Relaxed structures: I-42d CuAlSe2(101) on I4/mmm K2HgO2(001)

3 cells of CuAlSe2(101) on 7 of K2HgO2(001), with [010] along [1-10]; the film is strained by +3.1% and −2.2% in the plane and +0.1% along its normal. The learned potential PET-MAD placed the film on the substrate, for up to three pairs of terminations. DFT then relaxed up to 6 Å on each side of the interface, with the rest of the substrate held and the rest of the film rigid, and the same atoms of each slab alone.

The interface (30 Al, 30 Cu, 21 Hg, 42 K, 42 O and 60 Se atoms), relaxed in r2SCAN+rVV10:
225
Lattice="3.856 3.856 0 -15.4239 11.5679 0 0 0 60.48" pbc="T T F"
K -1.921 1.931 7.525
K -5.777 5.787 7.525
K -1.921 5.787 7.525
K -9.633 9.643 7.525
K -5.777 9.643 7.525
K -13.489 13.499 7.525
K -9.633 13.499 7.525
O -3.848 3.859 7.946
O 0.008 3.859 7.946
O -7.704 7.715 7.946
O -3.848 7.715 7.946
O -15.416 11.571 7.946
O -11.56 11.571 7.946
O -7.704 11.571 7.946
Hg 0.004 0.003 9.92
Hg -3.852 3.859 9.92
Hg 0.004 3.859 9.92
Hg -7.708 7.715 9.92
Hg -3.852 7.715 9.92
Hg -11.564 11.571 9.92
Hg -7.708 11.571 9.92
O -3.861 3.855 11.891
O -0.005 3.855 11.891
O 3.851 3.855 11.891
O -7.717 7.711 11.891
O -3.861 7.711 11.891
O -11.573 11.567 11.891
O -7.717 11.567 11.891
K -1.928 1.928 12.276
K 1.928 1.928 12.276
K -5.784 5.784 12.276
K -1.928 5.784 12.276
K -9.64 9.64 12.276
K -5.784 9.64 12.276
K -9.64 13.496 12.276
K 0 0 14.516
K -3.856 3.856 14.516
K 0 3.856 14.516
K -7.712 7.712 14.516
K -3.856 7.712 14.516
K -11.568 11.568 14.516
K -7.712 11.568 14.516
O -1.928 1.928 14.907
O 1.928 1.928 14.907
O -5.784 5.784 14.907
O -1.928 5.784 14.907
O -9.64 9.64 14.907
O -5.784 9.64 14.907
O -9.64 13.496 14.907
Hg -1.928 1.928 16.893
Hg 1.928 1.928 16.893
Hg -5.784 5.784 16.893
Hg -1.928 5.784 16.893
Hg -9.64 9.64 16.893
Hg -5.784 9.64 16.893
Hg -9.64 13.496 16.893
O -1.928 1.928 18.879
O 1.928 1.928 18.879
O -5.784 5.784 18.879
O -1.928 5.784 18.879
O -9.64 9.64 18.879
O -5.784 9.64 18.879
O -9.64 13.496 18.879
K 0 0 19.27
K -3.856 3.856 19.27
K 0 3.856 19.27
K -7.712 7.712 19.27
K -3.856 7.712 19.27
K -11.568 11.568 19.27
K -7.712 11.568 19.27
K -1.928 1.928 21.51
K 1.928 1.928 21.51
K -5.784 5.784 21.51
K -1.928 5.784 21.51
K -9.64 9.64 21.51
K -5.784 9.64 21.51
K -9.64 13.496 21.51
O -0.002 0.001 21.892
O -3.857 3.855 21.907
O 0.001 3.856 21.914
O -7.711 7.714 21.88
O -3.855 7.71 21.892
O -11.568 11.566 21.902
O -7.713 11.57 21.929
Hg -7.692 7.723 23.848
Hg -3.868 3.846 23.877
Hg -0.002 3.842 23.885
Hg 3.834 3.845 23.861
Hg -3.849 7.702 23.861
Hg -11.571 11.544 23.872
Hg -7.705 11.574 23.9
O -3.88 3.839 25.842
O -0.009 3.826 25.85
O 3.822 3.828 25.823
O -7.678 7.728 25.811
O -3.849 7.702 25.825
O -11.573 11.531 25.835
O -7.694 11.57 25.867
K -1.96 5.759 26.237
K -5.726 9.661 26.159
K -1.936 1.907 26.345
K -5.789 5.785 26.327
K -13.522 13.459 26.295
K -9.67 13.463 26.262
K -9.609 9.64 26.377
Se -0.29 6.186 29.1
Se -6.85 8.711 29.079
Se -13.078 11.342 29.136
Se -0.445 2.429 29.964
Se -3.044 8.843 29.977
Se -9.471 11.414 30.008
Al -7.341 10.527 30.405
Al -4.786 4.059 30.487
Al -13.806 13.005 30.581
Al -0.705 4.64 30.809
Al -7.166 7.198 30.835
Al -9.714 13.655 30.819
Se -2.992 5.154 31.576
Se -9.447 7.707 31.597
Se -11.985 14.171 31.574
Cu -0.712 1.113 31.946
Cu -3.305 7.522 31.954
Cu -9.777 10.087 31.974
Se 0.727 5.154 32.709
Se -5.714 7.725 32.707
Se -12.142 10.302 32.722
Cu -3.598 3.603 33.292
Cu -6.17 10.018 33.329
Cu -12.605 12.615 33.275
Se 0.538 1.499 33.995
Se -2.033 7.921 33.987
Se -8.465 10.486 33.984
Al 0.144 3.781 34.598
Al -6.283 6.352 34.598
Al -8.853 12.778 34.598
Se -2.157 4.183 35.217
Se -8.583 6.754 35.217
Se -11.154 13.181 35.217
Al 0.014 0.055 35.834
Al -2.557 6.481 35.834
Al -8.983 9.052 35.834
Se 1.571 4.305 36.452
Se -4.855 6.876 36.452
Se -11.282 9.447 36.452
Cu -2.7 2.755 37.082
Cu -5.271 9.181 37.082
Cu -11.698 11.752 37.082
Se -1.15 7.018 37.704
Se -7.577 9.589 37.704
Se -14.003 12.159 37.704
Cu 1.01 2.896 38.328
Cu -5.417 5.466 38.328
Cu -7.987 11.893 38.328
Se -1.293 3.318 38.959
Se -7.72 5.888 38.959
Se -10.29 12.315 38.959
Al -1.692 5.617 39.575
Al -8.118 8.187 39.575
Al -10.689 14.614 39.575
Se 2.434 3.448 40.194
Se -3.992 6.019 40.194
Se -10.419 8.589 40.194
Al -1.822 1.89 40.811
Al -4.392 8.317 40.811
Al -10.819 10.887 40.811
Se -0.264 6.141 41.429
Se -6.691 8.712 41.429
Se -13.117 11.282 41.429
Cu 1.891 2.02 42.059
Cu -4.536 4.59 42.059
Cu -7.107 11.017 42.059
Se -0.415 2.427 42.681
Se -2.986 8.854 42.681
Se -9.412 11.424 42.681
Cu -0.825 4.731 43.305
Cu -7.252 7.302 43.305
Cu -9.823 13.728 43.305
Se -3.128 5.153 43.936
Se -9.555 7.724 43.936
Se -12.126 14.15 43.936
Al -0.957 1.026 44.553
Al -3.527 7.452 44.553
Al -9.954 10.023 44.553
Se 0.599 5.284 45.171
Se -5.828 7.854 45.171
Se -12.254 10.425 45.171
Al -3.657 3.726 45.788
Al -6.228 10.152 45.788
Al -12.655 12.723 45.788
Se 0.471 1.55 46.406
Se -2.1 7.977 46.406
Se -8.527 10.547 46.406
Cu 0.055 3.855 47.037
Cu -6.372 6.426 47.037
Cu -8.942 12.852 47.037
Se -2.251 4.262 47.658
Se -8.677 6.833 47.658
Se -11.248 13.26 47.658
Cu -0.085 0.128 48.282
Cu -2.656 6.554 48.282
Cu -9.082 9.125 48.282
Se 1.479 4.39 48.908
Se -4.948 6.96 48.908
Se -11.374 9.531 48.908
Al -2.737 2.826 49.525
Al -5.308 9.253 49.525
Al -11.734 11.823 49.525
Se -1.189 7.141 50.097
Se -7.616 9.711 50.097
Se -14.042 12.282 50.097
Al 1.025 3.017 50.872
Al -5.402 5.588 50.872
Al -7.972 12.015 50.872
Se -1.334 3.526 51.345
Se -7.76 6.096 51.345
Se -10.331 12.523 51.345
Cu -2.39 5.835 51.619
Cu -8.817 8.406 51.619
Cu -11.387 14.832 51.619
Cu -1.49 1.412 52.16
Cu -4.061 7.839 52.16
Cu -10.488 10.41 52.16
Se 2.143 3.175 52.948
Se -4.283 5.746 52.948
Se -10.71 8.316 52.948

The strained slab of I-42d CuAlSe2(101) alone (30 Al, 30 Cu and 60 Se atoms), relaxed in r2SCAN+rVV10:
120
Lattice="3.856 3.856 0 -15.4239 11.5679 0 0 0 38.4" pbc="T T F"
Se -0.316 6.155 7.256
Se -6.741 8.725 7.255
Se -13.168 11.295 7.255
Se -0.469 2.404 8.207
Se -3.041 8.831 8.206
Se -9.467 11.401 8.206
Al -4.743 4.121 8.534
Al -7.312 10.546 8.533
Al -13.739 13.116 8.533
Al -0.73 4.649 9
Al -7.157 7.22 8.999
Al -9.727 13.646 8.999
Se -3.018 5.143 9.769
Se -9.444 7.713 9.769
Se -12.015 14.139 9.769
Cu -0.803 1.087 10.173
Cu -3.374 7.514 10.172
Cu -9.8 10.084 10.172
Se 0.687 5.167 10.901
Se -5.74 7.737 10.901
Se -12.166 10.308 10.901
Cu -3.602 3.608 11.514
Cu -6.172 10.034 11.514
Cu -12.599 12.605 11.514
Se 0.527 1.49 12.168
Se -2.045 7.916 12.168
Se -8.471 10.487 12.168
Al 0.14 3.779 12.784
Al -6.287 6.35 12.784
Al -8.857 12.777 12.784
Se -2.16 4.181 13.402
Se -8.587 6.752 13.402
Se -11.158 13.179 13.402
Al 0.01 0.053 14.019
Al -2.561 6.48 14.019
Al -8.987 9.05 14.019
Se 1.567 4.304 14.637
Se -4.859 6.874 14.637
Se -11.286 9.445 14.637
Cu -2.704 2.753 15.268
Cu -5.275 9.18 15.268
Cu -11.701 11.75 15.268
Se -1.154 7.016 15.889
Se -7.58 9.587 15.889
Se -14.007 12.158 15.889
Cu 1.006 2.894 16.513
Cu -5.42 5.464 16.513
Cu -7.991 11.891 16.513
Se -1.297 3.316 17.145
Se -7.723 5.887 17.145
Se -10.294 12.313 17.145
Al -1.696 5.615 17.761
Al -8.122 8.186 17.761
Al -10.693 14.612 17.761
Se 2.43 3.447 18.379
Se -3.996 6.017 18.379
Se -10.423 8.588 18.379
Al -1.826 1.889 18.996
Al -4.396 8.315 18.996
Al -10.823 10.886 18.996
Se -0.268 6.139 19.615
Se -6.695 8.71 19.615
Se -13.121 11.28 19.615
Cu 1.887 2.018 20.245
Cu -4.54 4.589 20.245
Cu -7.111 11.015 20.245
Se -0.419 2.425 20.866
Se -2.99 8.852 20.866
Se -9.416 11.422 20.866
Cu -0.829 4.729 21.49
Cu -7.256 7.3 21.49
Cu -9.827 13.727 21.49
Se -3.132 5.152 22.122
Se -9.559 7.722 22.122
Se -12.13 14.149 22.122
Al -0.961 1.024 22.738
Al -3.531 7.451 22.738
Al -9.958 10.021 22.738
Se 0.595 5.282 23.356
Se -5.832 7.853 23.356
Se -12.258 10.423 23.356
Al -3.661 3.724 23.973
Al -6.232 10.151 23.973
Al -12.658 12.721 23.973
Se 0.467 1.548 24.592
Se -2.104 7.975 24.592
Se -8.53 10.545 24.592
Cu 0.051 3.853 25.222
Cu -6.375 6.424 25.222
Cu -8.946 12.851 25.222
Se -2.254 4.261 25.843
Se -8.681 6.831 25.843
Se -11.252 13.258 25.843
Cu -0.089 0.126 26.468
Cu -2.66 6.553 26.468
Cu -9.086 9.123 26.468
Se 1.475 4.388 27.093
Se -4.952 6.959 27.093
Se -11.378 9.529 27.093
Al -2.741 2.824 27.71
Al -5.312 9.251 27.71
Al -11.738 11.822 27.71
Se -1.193 7.139 28.282
Se -7.62 9.71 28.282
Se -14.046 12.28 28.282
Al 1.021 3.016 29.058
Al -5.405 5.586 29.058
Al -7.976 12.013 29.058
Se -1.337 3.524 29.531
Se -7.764 6.095 29.531
Se -10.335 12.521 29.531
Cu -2.394 5.833 29.804
Cu -8.821 8.404 29.804
Cu -11.391 14.831 29.804
Cu -1.494 1.411 30.345
Cu -4.065 7.837 30.345
Cu -10.491 10.408 30.345
Se 2.139 3.173 31.134
Se -4.287 5.744 31.134
Se -10.714 8.315 31.134

The interface (30 Al, 30 Cu, 21 Hg, 42 K, 42 O and 60 Se atoms), relaxed in r2SCAN+rVV10:
225
Lattice="3.856 3.856 0 -15.4239 11.5679 0 0 0 60.48" pbc="T T F"
K -1.921 1.931 7.534
K -5.777 5.787 7.534
K -1.921 5.787 7.534
K -9.633 9.643 7.534
K -5.777 9.643 7.534
K -13.489 13.499 7.534
K -9.633 13.499 7.534
O -3.848 3.859 7.955
O 0.008 3.859 7.955
O -7.704 7.715 7.955
O -3.848 7.715 7.955
O -15.416 11.571 7.955
O -11.56 11.571 7.955
O -7.704 11.571 7.955
Hg 0.004 0.003 9.93
Hg -3.852 3.859 9.93
Hg 0.004 3.859 9.93
Hg -7.708 7.715 9.93
Hg -3.852 7.715 9.93
Hg -11.564 11.571 9.93
Hg -7.708 11.571 9.93
O -3.861 3.855 11.9
O -0.005 3.855 11.9
O 3.851 3.855 11.9
O -7.717 7.711 11.9
O -3.861 7.711 11.9
O -11.573 11.567 11.9
O -7.717 11.567 11.9
K -1.928 1.928 12.286
K 1.928 1.928 12.286
K -5.784 5.784 12.286
K -1.928 5.784 12.286
K -9.64 9.64 12.286
K -5.784 9.64 12.286
K -9.64 13.496 12.286
K 0 0 14.525
K -3.856 3.856 14.525
K 0 3.856 14.525
K -7.712 7.712 14.525
K -3.856 7.712 14.525
K -11.568 11.568 14.525
K -7.712 11.568 14.525
O -1.928 1.928 14.916
O 1.928 1.928 14.916
O -5.784 5.784 14.916
O -1.928 5.784 14.916
O -9.64 9.64 14.916
O -5.784 9.64 14.916
O -9.64 13.496 14.916
Hg -1.928 1.928 16.903
Hg 1.928 1.928 16.903
Hg -5.784 5.784 16.903
Hg -1.928 5.784 16.903
Hg -9.64 9.64 16.903
Hg -5.784 9.64 16.903
Hg -9.64 13.496 16.903
O -1.928 1.928 18.889
O 1.928 1.928 18.889
O -5.784 5.784 18.889
O -1.928 5.784 18.889
O -9.64 9.64 18.889
O -5.784 9.64 18.889
O -9.64 13.496 18.889
K 0 0 19.28
K -3.856 3.856 19.28
K 0 3.856 19.28
K -7.712 7.712 19.28
K -3.856 7.712 19.28
K -11.568 11.568 19.28
K -7.712 11.568 19.28
K -1.928 1.928 21.519
K 1.928 1.928 21.519
K -5.784 5.784 21.519
K -1.928 5.784 21.519
K -9.64 9.64 21.519
K -5.784 9.64 21.519
K -9.64 13.496 21.519
O -3.857 3.857 21.917
O 0.001 3.857 21.905
O -7.711 7.711 21.916
O -3.857 7.711 21.924
O -15.421 11.567 21.941
O -11.57 11.57 21.927
O -7.711 11.567 21.912
Hg -3.873 3.853 23.886
Hg 0.005 3.865 23.873
Hg -7.722 7.693 23.885
Hg -3.877 7.693 23.893
Hg -15.407 11.57 23.912
Hg -11.584 11.575 23.898
Hg -7.719 11.553 23.881
O 0.007 3.873 25.842
O -7.726 11.543 25.85
O -3.884 3.845 25.856
O -7.736 7.677 25.855
O -3.895 7.674 25.864
O -15.411 11.578 25.885
O -11.586 11.569 25.869
K -1.92 1.964 26.134
K -5.832 5.736 26.184
K -9.644 9.614 26.153
K 1.936 1.95 26.317
K -1.946 5.764 26.315
K -5.816 9.612 26.322
K -9.649 13.483 26.283
Se 1.492 4.452 29.088
Se -4.855 7.091 29.077
Se -11.341 9.652 29.088
Cu -0.206 0.805 29.687
Cu -2.729 7.306 29.738
Cu -9.212 9.879 29.769
Cu -2.184 2.521 30.376
Cu -4.769 8.995 30.39
Cu -11.226 11.571 30.385
Se -4.511 3.581 30.647
Se -7.113 10.001 30.64
Se -13.562 12.56 30.636
Al -5.007 5.944 31.142
Al -7.591 12.357 31.148
Al 1.4 3.347 31.166
Se -0.9 3.7 31.917
Se -7.309 6.283 31.918
Se -9.893 12.699 31.918
Al -1.348 6.018 32.482
Al -7.778 8.589 32.487
Al -14.208 11.148 32.49
Se 2.778 3.798 33.107
Se -3.642 6.377 33.103
Se -10.074 8.942 33.102
Cu -1.48 2.237 33.736
Cu -4.047 8.669 33.73
Cu -10.476 11.233 33.736
Se 0.08 6.499 34.352
Se -6.346 9.07 34.352
Se -12.773 11.64 34.352
Cu 2.24 2.376 34.976
Cu -4.186 4.947 34.976
Cu -6.757 11.374 34.976
Se -0.063 2.799 35.607
Se -6.489 5.369 35.607
Se -9.06 11.796 35.607
Al -0.461 5.098 36.224
Al -6.888 7.668 36.224
Al -13.315 10.239 36.224
Se -2.762 5.5 36.842
Se -9.188 8.07 36.842
Se -11.759 14.497 36.842
Al -0.591 1.371 37.459
Al -3.162 7.798 37.459
Al -9.589 10.368 37.459
Se 0.966 5.622 38.077
Se -5.46 8.193 38.077
Se -11.887 10.763 38.077
Cu -3.306 4.071 38.708
Cu -5.876 10.498 38.708
Cu -12.303 13.068 38.708
Se 0.815 1.908 39.329
Se -5.611 4.479 39.329
Se -8.182 10.905 39.329
Cu 0.405 4.212 39.953
Cu -6.022 6.783 39.953
Cu -12.448 9.353 39.953
Se -1.898 4.634 40.584
Se -8.325 7.205 40.584
Se -10.895 13.632 40.584
Al 0.274 0.507 41.201
Al -2.297 6.933 41.201
Al -8.724 9.504 41.201
Se 1.829 4.765 41.819
Se -4.597 7.335 41.819
Se -11.024 9.906 41.819
Al -2.427 3.207 42.436
Al -4.997 9.633 42.436
Al -11.424 12.204 42.436
Se -4.726 3.601 43.054
Se -7.296 10.028 43.054
Se -13.723 12.599 43.054
Cu 1.286 3.336 43.685
Cu -5.141 5.907 43.685
Cu -7.712 12.333 43.685
Se -1.02 3.743 44.306
Se -7.447 6.314 44.306
Se -10.017 12.741 44.306
Cu -1.431 6.048 44.93
Cu -7.857 8.618 44.93
Cu -14.284 11.189 44.93
Se 2.693 3.899 45.562
Se -3.734 6.47 45.562
Se -10.16 9.04 45.562
Al -1.562 2.342 46.178
Al -4.133 8.769 46.178
Al -10.559 11.339 46.178
Se -0.006 6.6 46.796
Se -6.433 9.171 46.796
Se -12.86 11.742 46.796
Al 2.164 2.472 47.413
Al -4.262 5.042 47.413
Al -6.833 11.469 47.413
Se -0.125 2.858 48.017
Se -6.551 5.429 48.017
Se -9.122 11.855 48.017
Cu -0.603 5.139 48.681
Cu -7.03 7.71 48.681
Cu -13.457 10.281 48.681
Se -2.888 5.599 49.29
Se -9.315 8.17 49.29
Se -11.885 14.596 49.29
Cu -0.529 1.556 50.021
Cu -3.099 7.983 50.021
Cu -9.526 10.554 50.021
Se 0.946 5.737 50.412
Se -5.48 8.307 50.412
Se -11.907 10.878 50.412
Al -3.397 4.169 51.186
Al -5.967 10.596 51.186
Al -12.394 13.166 51.186
Al -0.058 4.018 51.672
Al -6.484 6.588 51.672
Al -9.055 13.015 51.672
Se 0.785 1.861 51.995
Se -5.642 4.431 51.995
Se -8.213 10.858 51.995
Se -1.892 4.589 52.931
Se -8.319 7.16 52.931
Se -10.89 13.587 52.931

The strained slab of I-42d CuAlSe2(101) alone (30 Al, 30 Cu and 60 Se atoms), relaxed in r2SCAN+rVV10:
120
Lattice="3.856 3.856 0 -15.4239 11.5679 0 0 0 38.4" pbc="T T F"
Se 1.533 4.498 7.274
Se -4.893 7.069 7.274
Se -11.32 9.64 7.275
Cu -0.207 0.851 7.985
Cu -2.778 7.278 7.985
Cu -9.204 9.848 7.985
Cu -2.201 2.547 8.595
Cu -4.772 8.973 8.595
Cu -11.198 11.544 8.595
Se -4.539 3.579 8.857
Se -7.11 10.006 8.857
Se -13.536 12.576 8.857
Al 1.402 3.368 9.345
Al -5.025 5.938 9.345
Al -7.595 12.365 9.345
Se -0.896 3.717 10.119
Se -7.323 6.288 10.119
Se -9.893 12.715 10.119
Al -1.364 6.025 10.694
Al -7.79 8.596 10.694
Al -14.217 11.166 10.694
Se 2.768 3.815 11.306
Se -3.659 6.386 11.306
Se -10.086 8.957 11.306
Cu -1.484 2.252 11.935
Cu -4.055 8.678 11.935
Cu -10.482 11.249 11.935
Se 0.073 6.513 12.556
Se -6.353 9.084 12.556
Se -12.78 11.654 12.556
Cu 2.233 2.39 13.179
Cu -4.193 4.961 13.179
Cu -6.764 11.388 13.179
Se -0.07 2.813 13.811
Se -6.496 5.383 13.811
Se -9.067 11.81 13.811
Al -0.468 5.112 14.427
Al -6.895 7.682 14.427
Al -13.322 10.253 14.427
Se -2.769 5.514 15.046
Se -9.195 8.084 15.046
Se -11.766 14.511 15.046
Al -0.598 1.385 15.662
Al -3.169 7.812 15.662
Al -9.595 10.383 15.662
Se 0.959 5.636 16.281
Se -5.467 8.207 16.281
Se -11.894 10.777 16.281
Cu -3.312 4.085 16.911
Cu -5.883 10.512 16.911
Cu -12.31 13.082 16.911
Se 0.808 1.922 17.533
Se -5.618 4.492 17.533
Se -8.189 10.919 17.533
Cu 0.398 4.226 18.156
Cu -6.029 6.797 18.156
Cu -12.455 9.367 18.156
Se -1.905 4.648 18.788
Se -8.332 7.219 18.788
Se -10.902 13.646 18.788
Al 0.267 0.521 19.404
Al -2.304 6.947 19.404
Al -8.73 9.518 19.404
Se 1.822 4.779 20.023
Se -4.604 7.349 20.023
Se -11.031 9.92 20.023
Al -2.434 3.221 20.64
Al -5.004 9.647 20.64
Al -11.431 12.218 20.64
Se -4.732 3.615 21.258
Se -7.303 10.042 21.258
Se -13.73 12.613 21.258
Cu 1.279 3.35 21.888
Cu -5.148 5.921 21.888
Cu -7.719 12.347 21.888
Se -1.027 3.757 22.51
Se -7.454 6.328 22.51
Se -10.024 12.755 22.51
Cu -1.438 6.062 23.133
Cu -7.864 8.632 23.133
Cu -14.291 11.203 23.133
Se 2.686 3.913 23.765
Se -3.741 6.484 23.765
Se -10.167 9.054 23.765
Al -1.569 2.356 24.381
Al -4.139 8.783 24.381
Al -10.566 11.353 24.381
Se -0.013 6.614 25
Se -6.44 9.185 25
Se -12.866 11.755 25
Al 2.157 2.486 25.616
Al -4.269 5.056 25.616
Al -6.84 11.483 25.616
Se -0.132 2.872 26.22
Se -6.558 5.443 26.22
Se -9.129 11.869 26.22
Cu -0.61 5.153 26.884
Cu -7.037 7.724 26.884
Cu -13.463 10.295 26.884
Se -2.895 5.613 27.493
Se -9.322 8.184 27.493
Se -11.892 14.61 27.493
Cu -0.536 1.57 28.225
Cu -3.106 7.997 28.225
Cu -9.533 10.568 28.225
Se 0.939 5.751 28.615
Se -5.487 8.321 28.615
Se -11.914 10.892 28.615
Al -3.404 4.183 29.39
Al -5.974 10.61 29.39
Al -12.401 13.18 29.39
Al -0.065 4.032 29.875
Al -6.491 6.603 29.875
Al -9.062 13.029 29.875
Se 0.778 1.875 30.198
Se -5.649 4.445 30.198
Se -8.22 10.872 30.198
Se -1.899 4.603 31.134
Se -8.326 7.174 31.134
Se -10.896 13.601 31.134
